Relaxed point defects in MgB7 (Imma)

Each is one defect in a periodic cell, named by the atoms that it adds and removes. Nearby atoms may have rearranged, and its site needn't be the most stable one. Unless it was free, the lattice is the bulk crystal's, which may come from another functional.

Cd in place of one B atom (B111CdMg16, charge -1), loosely relaxed in r2SCAN:
128
Lattice="-5.9572 0 -8.1004 -5.9572 0 8.1004 0 10.4365 0" pbc="T T T"
B -5.955 6.958 -7.904
B -5.956 8.693 -7.886
B -5.956 0.867 -6.779
B -6.89 5.9 -6.788
B -5.02 5.9 -6.788
B -6.893 9.78 -6.776
B -5.019 9.779 -6.775
B -5.955 4.381 -6.677
Mg -5.958 7.836 -5.163
B -5.956 3.902 -5.002
Cd -5.955 1.557 -4.646
B -7.764 0.737 -4.37
B -4.146 0.737 -4.371
B -7.465 4.44 -4.424
B -4.447 4.439 -4.424
B -9.057 1.712 -3.818
B -2.853 1.711 -3.818
B -8.967 3.472 -3.839
B -2.945 3.472 -3.839
B -7.48 6.058 -3.693
B -4.431 6.058 -3.693
B -7.528 9.606 -3.685
B -4.383 9.606 -3.685
B -5.955 6.706 -3.121
B -5.955 8.981 -3.143
B -8.118 0.629 -2.699
B -3.792 0.629 -2.7
Mg -5.967 3.088 -2.748
B -9.874 4.557 -2.73
B -8.02 4.568 -2.733
B -3.891 4.567 -2.733
B -2.037 4.556 -2.73
B -8.935 6.087 -2.622
B -2.976 6.087 -2.622
B -8.99 9.533 -2.62
B -2.92 9.533 -2.62
Mg -10.429 7.806 -2.016
Mg -7.447 7.844 -2.044
Mg -4.464 7.843 -2.043
Mg -1.481 7.805 -2.015
B -5.955 9.592 -1.462
B -6.916 0.659 -1.35
B -4.995 0.659 -1.35
B -5.955 6.112 -1.42
B -6.902 4.61 -1.294
B -5.01 4.609 -1.295
Mg -9.001 2.537 -1.118
Mg -2.956 2.538 -1.115
B -8.931 6.709 -0.934
B -2.979 6.708 -0.934
B -8.942 8.927 -0.934
B -2.969 8.927 -0.934
B -10.442 6.042 -0.363
B -1.469 6.041 -0.364
B -7.426 6.056 -0.354
B -4.485 6.056 -0.354
B -10.443 9.593 -0.359
B -7.427 9.616 -0.381
B -4.483 9.616 -0.38
B -1.469 9.594 -0.359
B -5.956 1.736 -0.245
B -5.956 3.501 -0.203
B -5.955 6.972 0.204
B -5.955 8.706 0.177
B -10.435 0.792 0.328
B -7.417 0.806 0.335
B -4.494 0.806 0.336
B -1.476 0.793 0.328
B -10.446 4.41 0.351
B -7.423 4.42 0.368
B -4.488 4.419 0.368
B -1.464 4.409 0.351
B -8.916 1.448 0.918
B -2.994 1.448 0.919
B -8.924 3.76 0.922
B -2.986 3.76 0.923
Mg -8.944 7.831 1.108
Mg -2.971 7.831 1.109
B -6.88 5.896 1.328
B -5.031 5.896 1.328
B -6.865 9.759 1.294
B -5.045 9.759 1.295
B -5.955 0.865 1.391
B -5.955 4.364 1.426
Mg -10.421 2.624 1.957
Mg -7.448 2.607 2.014
Mg -4.461 2.607 2.018
Mg -1.488 2.624 1.958
B -8.844 0.824 2.605
B -3.066 0.824 2.606
B -8.931 4.357 2.627
B -2.98 4.357 2.627
B -9.844 5.902 2.725
B -7.998 5.886 2.729
B -3.912 5.886 2.73
B -2.067 5.902 2.724
B -7.939 9.727 2.717
B -3.971 9.728 2.718
B -9.797 9.756 2.724
B -2.113 9.756 2.724
Mg -5.957 7.868 2.947
B -5.955 1.464 3.075
B -5.956 3.735 3.109
B -7.399 0.781 3.675
B -4.512 0.782 3.676
B -7.457 4.405 3.688
B -4.454 4.405 3.688
B -3.007 6.951 3.85
B -8.887 8.672 3.848
B -3.023 8.672 3.849
B -8.903 6.951 3.85
B -7.451 6.031 4.412
B -4.459 6.031 4.412
B -7.423 9.575 4.407
B -4.487 9.575 4.407
B -5.955 6.706 4.981
B -5.955 8.898 5
Mg -5.981 2.556 5.124
B -7.917 0.619 5.371
B -3.994 0.619 5.372
B -5.955 6.08 6.669
B -5.956 9.531 6.681
B -6.865 0.622 6.759
B -5.047 0.622 6.759
B -6.88 4.556 6.769
B -5.03 4.557 6.769
B -5.956 1.718 7.843
B -5.955 3.478 7.874

Cd in place of one B atom (B111CdMg16, charge +1), loosely relaxed in r2SCAN:
128
Lattice="-5.9572 0 -8.1004 -5.9572 0 8.1004 0 10.4365 0" pbc="T T T"
B -5.966 6.951 -7.908
B -5.965 8.694 -7.907
B -6.898 5.882 -6.789
B -5.038 5.885 -6.788
B -6.898 9.767 -6.784
B -5.043 9.762 -6.787
B -5.971 0.86 -6.683
B -5.965 4.359 -6.695
Mg -7.441 2.604 -6.067
Mg -4.469 2.61 -6.055
Mg -5.887 7.882 -5.092
B -5.949 1.459 -4.988
B -5.959 3.782 -5.031
B -4.395 0.812 -4.48
B -7.463 0.815 -4.409
B -7.477 4.414 -4.43
B -4.448 4.404 -4.418
B -8.956 1.735 -3.856
B -8.947 3.478 -3.858
B -2.955 3.477 -3.888
B -7.474 6.033 -3.694
B -4.444 6.028 -3.691
B -7.475 9.644 -3.666
B -4.409 9.661 -3.693
Mg -6.139 2.839 -3.053
B -5.955 6.645 -3.099
B -5.939 9.093 -3.051
B -3.653 0.677 -2.948
B -2.055 4.556 -2.754
B -9.885 0.656 -2.733
B -8.061 0.673 -2.702
B -9.866 4.547 -2.734
B -3.919 4.541 -2.731
B -8.019 4.552 -2.73
B -8.939 6.075 -2.623
B -2.989 6.07 -2.629
B -8.947 9.565 -2.615
B -2.936 9.573 -2.649
Mg -7.438 7.829 -2.042
Mg -4.472 7.842 -2.03
Mg -1.495 7.817 -2.024
Cd -4.782 1.27 -1.418
B -5.966 6.075 -1.411
B -5.042 4.541 -1.322
B -6.897 4.556 -1.305
B -5.952 9.581 -1.341
B -7.032 0.7 -1.24
Mg -2.531 2.734 -1.201
Mg -8.936 2.59 -1.072
B -2.987 6.671 -0.954
B -8.939 6.698 -0.944
B -8.938 8.938 -0.933
B -2.978 8.958 -0.931
B -10.449 6.031 -0.37
B -7.439 6.035 -0.362
B -4.5 6.019 -0.363
B -1.479 6.03 -0.373
B -10.449 9.618 -0.366
B -7.444 9.607 -0.352
B -1.472 9.611 -0.369
B -4.474 9.517 -0.239
B -6.018 3.5 -0.135
B -6.293 1.803 -0.016
B -5.981 6.939 0.208
B -5.975 8.657 0.236
B -1.481 0.808 0.336
B -7.54 0.743 0.428
B -10.463 0.808 0.361
B -10.451 4.4 0.359
B -7.459 4.423 0.38
B -4.515 4.389 0.372
B -1.474 4.401 0.355
B -4.44 0.627 0.688
B -2.984 1.524 0.859
B -8.951 3.736 0.94
B -2.998 3.698 0.918
B -8.975 1.468 0.952
Mg -8.895 7.81 1.1
Mg -3 7.77 1.077
B -6.902 5.896 1.326
B -5.038 5.882 1.325
B -6.913 9.709 1.343
B -5.975 4.379 1.447
B -5.074 9.636 1.404
B -5.989 0.834 1.45
Mg -4.511 2.619 2.009
Mg -7.473 2.615 2.062
B -8.916 0.831 2.568
B -3.016 0.814 2.614
B -2.989 4.348 2.613
B -8.941 4.367 2.613
B -9.873 5.885 2.721
B -8.019 5.894 2.726
B -3.912 5.88 2.726
B -2.059 5.879 2.717
B -8.014 9.717 2.708
B -9.857 9.753 2.702
B -2.055 9.759 2.733
B -3.927 9.727 2.769
Mg -6.02 7.789 2.953
B -5.946 1.45 3.105
B -5.968 3.751 3.118
B -7.412 0.765 3.611
B -4.457 0.795 3.692
B -7.469 4.418 3.676
B -4.454 4.404 3.681
B -8.943 6.949 3.845
B -8.932 8.682 3.841
B -2.98 6.947 3.852
B -2.968 8.687 3.87
B -8.825 1.731 4.117
B -7.469 6.034 4.407
B -4.453 6.028 4.41
B -7.431 9.578 4.371
B -4.449 9.598 4.436
B -5.957 6.694 4.984
B -5.947 8.921 4.984
Mg -5.78 2.594 5.118
B -7.898 0.642 5.274
Mg -4.472 7.814 6.081
B -6.864 0.657 6.746
B -5.96 6.077 6.667
B -5.959 9.562 6.665
B -5.031 0.656 6.778
B -6.876 4.561 6.763
B -5.028 4.55 6.773
B -5.963 1.73 7.882
B -5.959 3.478 7.885

Cd in place of one B atom (B111CdMg16, charge +3, atomic moments summing to 1.3 μB), loosely relaxed in r2SCAN:
128
Lattice="-5.9572 0 -8.1004 -5.9572 0 8.1004 0 10.4365 0" pbc="T T T"
B -5.955 6.933 -7.881
B -5.956 8.675 -7.88
B -5.955 0.783 -6.804
B -6.894 5.857 -6.772
B -5.015 5.857 -6.772
B -6.915 9.749 -6.777
B -4.996 9.749 -6.777
B -5.954 4.327 -6.718
Mg -5.972 7.719 -5.197
B -5.956 3.927 -4.973
Cd -5.952 1.27 -4.469
B -7.897 0.699 -4.402
B -4.012 0.697 -4.406
B -7.507 4.407 -4.391
B -4.405 4.405 -4.39
B -9.08 1.748 -3.822
B -2.831 1.748 -3.826
B -8.972 3.479 -3.841
B -2.938 3.479 -3.839
B -7.475 6.04 -3.683
B -4.437 6.04 -3.682
B -7.525 9.601 -3.722
B -4.384 9.6 -3.725
B -5.954 8.999 -3.176
B -5.957 6.685 -3.119
B -8.106 0.659 -2.706
B -3.805 0.659 -2.71
Mg -5.965 3.145 -2.676
B -9.876 4.556 -2.723
B -8.026 4.567 -2.708
B -3.886 4.567 -2.708
B -2.035 4.557 -2.721
B -8.943 6.083 -2.612
B -2.969 6.084 -2.611
B -8.986 9.547 -2.634
B -2.924 9.548 -2.637
Mg -10.435 7.803 -2.001
Mg -7.443 7.842 -2.039
Mg -4.466 7.842 -2.04
Mg -1.474 7.803 -1.998
B -5.954 9.603 -1.481
B -6.898 0.684 -1.371
B -5.009 0.684 -1.37
B -5.956 6.124 -1.405
B -6.91 4.626 -1.272
B -5.004 4.625 -1.273
Mg -8.994 2.639 -1.108
Mg -2.948 2.644 -1.107
B -2.971 8.954 -0.951
B -8.933 6.704 -0.934
B -2.978 6.702 -0.931
B -8.938 8.952 -0.947
B -10.441 6.025 -0.357
B -1.468 6.025 -0.358
B -10.441 9.599 -0.367
B -7.428 9.633 -0.404
B -4.48 9.635 -0.404
B -1.47 9.6 -0.366
B -5.954 1.762 -0.255
B -7.428 6.068 -0.344
B -4.485 6.068 -0.345
B -5.957 3.522 -0.193
B -5.956 6.988 0.206
B -5.953 8.722 0.154
B -10.419 0.802 0.35
B -7.415 0.826 0.313
B -4.492 0.827 0.313
B -1.493 0.803 0.351
B -10.434 4.394 0.358
B -7.428 4.434 0.382
B -4.486 4.434 0.382
B -1.475 4.394 0.357
B -8.908 1.479 0.901
B -3.001 1.483 0.904
B -8.926 3.749 0.937
B -2.984 3.751 0.934
Mg -8.846 7.801 1.084
Mg -3.094 7.806 1.082
B -6.883 5.91 1.338
B -5.03 5.91 1.338
B -6.859 9.778 1.267
B -5.048 9.778 1.268
B -5.954 0.88 1.373
B -5.956 4.383 1.437
Mg -10.394 2.612 2.003
Mg -7.416 2.629 1.983
Mg -4.493 2.629 1.986
Mg -1.518 2.613 2.002
B -8.805 0.833 2.542
B -3.105 0.835 2.546
B -8.921 4.348 2.629
B -2.99 4.348 2.627
B -9.852 5.872 2.732
B -7.998 5.881 2.74
B -3.913 5.881 2.738
B -2.06 5.872 2.729
B -9.77 9.732 2.679
B -7.921 9.727 2.694
B -3.988 9.729 2.696
B -2.139 9.734 2.682
Mg -5.966 7.825 2.955
B -5.954 1.486 3.064
B -5.956 3.743 3.115
B -7.384 0.79 3.663
B -4.527 0.79 3.666
B -7.451 4.407 3.692
B -4.459 4.406 3.69
B -8.918 6.942 3.85
B -2.994 6.942 3.848
B -8.879 8.665 3.825
B -3.031 8.666 3.826
B -7.455 6.031 4.423
B -4.456 6.029 4.421
B -7.429 9.595 4.391
B -4.482 9.594 4.393
B -5.955 6.701 4.993
B -5.956 8.92 5.006
Mg -5.97 2.614 5.12
B -7.919 0.643 5.372
B -3.991 0.642 5.374
B -5.954 6.068 6.685
B -5.956 9.544 6.697
B -6.866 0.642 6.778
B -5.046 0.642 6.778
B -6.882 4.546 6.779
B -5.026 4.546 6.779
B -5.956 1.73 7.883
B -5.954 3.467 7.889

Cd in place of one B atom (B111CdMg16, atomic moments summing to 0.6 μB), loosely relaxed in r2SCAN:
128
Lattice="-5.9572 0 -8.1004 -5.9572 0 8.1004 0 10.4365 0" pbc="T T T"
B -5.955 6.945 -7.895
B -5.956 8.681 -7.88
B -5.956 0.823 -6.757
B -6.89 5.882 -6.778
B -5.021 5.882 -6.778
B -6.905 9.761 -6.775
B -5.007 9.761 -6.775
B -5.956 4.353 -6.684
Mg -5.958 7.805 -5.173
B -5.956 3.89 -4.97
Cd -5.942 1.478 -4.588
B -7.807 0.743 -4.401
B -4.104 0.743 -4.401
B -7.475 4.438 -4.407
B -4.437 4.438 -4.406
B -9.072 1.721 -3.817
B -2.839 1.721 -3.817
B -8.968 3.476 -3.838
B -2.943 3.476 -3.838
B -7.481 6.057 -3.686
B -4.431 6.057 -3.686
B -7.529 9.613 -3.704
B -4.382 9.613 -3.704
B -5.955 8.994 -3.159
B -5.956 6.705 -3.119
B -8.119 0.642 -2.712
B -3.793 0.641 -2.712
Mg -5.961 3.134 -2.733
B -9.874 4.556 -2.724
B -8.024 4.572 -2.722
B -3.887 4.571 -2.722
B -2.037 4.556 -2.724
B -8.939 6.087 -2.615
B -2.972 6.087 -2.615
B -8.989 9.542 -2.625
B -2.922 9.542 -2.625
Mg -10.429 7.806 -2.01
Mg -7.447 7.848 -2.046
Mg -4.465 7.847 -2.046
Mg -1.482 7.806 -2.01
B -5.955 9.6 -1.473
B -6.911 0.673 -1.362
B -5 0.672 -1.361
B -5.956 6.117 -1.413
B -6.906 4.616 -1.283
B -5.007 4.615 -1.283
Mg -8.974 2.561 -1.112
Mg -2.963 2.563 -1.111
B -8.932 6.71 -0.931
B -2.98 6.709 -0.93
B -8.942 8.936 -0.939
B -2.97 8.936 -0.94
B -10.442 6.033 -0.358
B -1.469 6.034 -0.358
B -10.443 9.593 -0.36
B -7.428 9.625 -0.392
B -4.483 9.625 -0.392
B -1.469 9.593 -0.36
B -7.427 6.062 -0.348
B -4.484 6.062 -0.348
B -5.956 1.746 -0.249
B -5.956 3.509 -0.197
B -5.956 6.979 0.205
B -5.956 8.713 0.164
B -10.432 0.79 0.345
B -7.417 0.813 0.326
B -4.495 0.813 0.326
B -1.48 0.791 0.345
B -10.443 4.401 0.359
B -7.426 4.425 0.376
B -4.486 4.425 0.376
B -1.469 4.402 0.359
B -8.913 1.454 0.916
B -2.999 1.455 0.917
B -8.928 3.755 0.931
B -2.984 3.756 0.931
Mg -8.916 7.829 1.103
Mg -2.999 7.83 1.103
B -6.881 5.903 1.334
B -5.031 5.903 1.334
B -6.863 9.765 1.283
B -5.049 9.765 1.283
B -5.956 0.87 1.383
B -5.956 4.373 1.433
Mg -10.407 2.611 1.992
Mg -7.438 2.614 2.007
Mg -4.472 2.614 2.009
Mg -1.507 2.614 1.987
B -8.819 0.822 2.585
B -3.092 0.822 2.585
B -8.929 4.354 2.633
B -2.982 4.354 2.633
B -9.846 5.893 2.731
B -7.999 5.884 2.736
B -3.913 5.884 2.736
B -2.066 5.894 2.731
B -9.777 9.747 2.71
B -7.925 9.726 2.712
B -3.987 9.726 2.713
B -2.134 9.747 2.711
Mg -5.957 7.864 2.954
B -5.956 1.472 3.07
B -5.956 3.74 3.114
B -7.389 0.783 3.673
B -4.523 0.784 3.673
B -7.456 4.406 3.693
B -4.456 4.406 3.694
B -8.88 8.673 3.843
B -3.032 8.674 3.843
B -8.906 6.951 3.854
B -3.005 6.951 3.854
B -7.453 6.032 4.418
B -4.459 6.032 4.418
B -7.417 9.58 4.406
B -4.495 9.58 4.406
B -5.956 6.703 4.987
B -5.956 8.9 5.01
Mg -5.97 2.566 5.125
B -7.912 0.624 5.373
B -3.999 0.624 5.373
B -5.955 6.073 6.677
B -5.956 9.531 6.69
B -6.865 0.627 6.775
B -5.047 0.627 6.775
B -6.881 4.55 6.778
B -5.029 4.55 6.778
B -5.956 1.714 7.877
B -5.956 3.469 7.89

Cd in place of one B atom (B111CdMg16, charge +2, atomic moments summing to 0.7 μB), loosely relaxed in r2SCAN:
128
Lattice="-5.9572 0 -8.1004 -5.9572 0 8.1004 0 10.4365 0" pbc="T T T"
B -5.968 6.955 -7.909
B -5.968 8.698 -7.913
B -6.898 5.881 -6.788
B -5.039 5.885 -6.789
B -6.896 9.771 -6.788
B -5.044 9.765 -6.794
B -5.967 0.868 -6.689
B -5.967 4.359 -6.694
Mg -7.439 2.613 -6.061
Mg -4.477 2.618 -6.053
Mg -5.895 7.87 -5.091
B -5.953 1.465 -4.999
B -5.961 3.781 -5.025
B -4.411 0.815 -4.489
B -7.461 0.813 -4.421
B -7.477 4.408 -4.428
B -4.448 4.406 -4.424
B -8.96 1.736 -3.863
B -8.951 3.477 -3.863
B -2.955 3.481 -3.891
B -7.476 6.028 -3.696
B -4.449 6.027 -3.695
B -7.474 9.644 -3.671
B -4.42 9.663 -3.697
B -5.958 6.64 -3.104
B -3.68 0.688 -2.956
Mg -6.053 2.811 -3.039
B -5.944 9.087 -3.049
B -2.053 4.565 -2.759
B -9.877 0.659 -2.731
B -8.047 0.676 -2.711
B -9.869 4.549 -2.738
B -8.02 4.548 -2.735
B -3.919 4.541 -2.737
B -2.947 9.586 -2.66
B -8.942 6.073 -2.626
B -2.992 6.073 -2.64
B -8.941 9.568 -2.613
Mg -7.446 7.821 -2.053
Mg -4.476 7.835 -2.039
Mg -1.501 7.824 -2.023
B -5.97 6.071 -1.418
Cd -4.69 1.245 -1.299
B -5.044 4.537 -1.328
B -6.905 4.553 -1.314
B -5.963 9.575 -1.345
B -7.011 0.695 -1.24
Mg -2.507 2.779 -1.223
Mg -8.956 2.655 -1.117
B -2.996 6.638 -0.958
B -8.942 6.693 -0.948
B -8.938 8.936 -0.932
B -2.992 8.997 -0.922
B -10.45 6.031 -0.37
B -7.442 6.034 -0.366
B -4.509 6.013 -0.366
B -1.473 6.032 -0.371
B -10.452 9.616 -0.369
B -1.474 9.625 -0.372
B -7.456 9.593 -0.335
B -4.477 9.486 -0.209
B -6.016 3.498 -0.149
B -6.329 1.813 -0.024
B -5.982 6.932 0.201
B -5.988 8.652 0.229
B -10.454 0.814 0.347
B -1.469 0.816 0.335
B -10.453 4.399 0.357
B -7.461 4.419 0.375
B -4.518 4.382 0.368
B -1.476 4.401 0.355
B -7.511 0.729 0.457
B -4.38 0.594 0.812
B -2.976 1.55 0.837
B -8.974 1.507 0.931
B -8.951 3.717 0.936
B -3.003 3.689 0.912
Mg -2.956 7.728 1.092
Mg -8.923 7.789 1.098
B -6.904 5.892 1.32
B -5.04 5.878 1.321
B -5.978 4.373 1.441
B -5.088 9.619 1.423
B -6.911 9.703 1.356
B -5.984 0.838 1.466
Mg -4.51 2.634 2.038
Mg -7.472 2.623 2.087
B -8.906 0.822 2.554
B -3.027 0.8 2.603
B -2.99 4.348 2.614
B -8.942 4.371 2.609
B -9.875 5.887 2.718
B -8.02 5.896 2.722
B -3.915 5.879 2.723
B -2.06 5.876 2.718
B -8.021 9.712 2.712
B -9.865 9.752 2.697
B -2.052 9.755 2.729
B -3.928 9.718 2.771
Mg -6.018 7.768 2.959
B -5.949 1.44 3.112
B -5.971 3.766 3.118
B -7.417 0.766 3.62
B -4.462 0.794 3.701
B -7.47 4.425 3.674
B -4.457 4.409 3.681
B -8.947 6.952 3.843
B -8.944 8.683 3.842
B -2.982 6.945 3.851
B -2.964 8.684 3.871
B -8.83 1.737 4.114
B -7.47 6.04 4.404
B -4.456 6.032 4.408
B -7.436 9.583 4.376
B -4.449 9.599 4.439
B -5.961 6.7 4.987
B -5.951 8.924 4.981
Mg -5.779 2.598 5.111
B -7.912 0.649 5.274
Mg -4.473 7.816 6.079
B -6.868 0.663 6.74
B -5.96 6.081 6.664
B -5.962 9.564 6.657
B -5.029 0.659 6.769
B -6.874 4.569 6.76
B -5.029 4.553 6.772
B -5.959 1.736 7.872
B -5.96 3.482 7.882
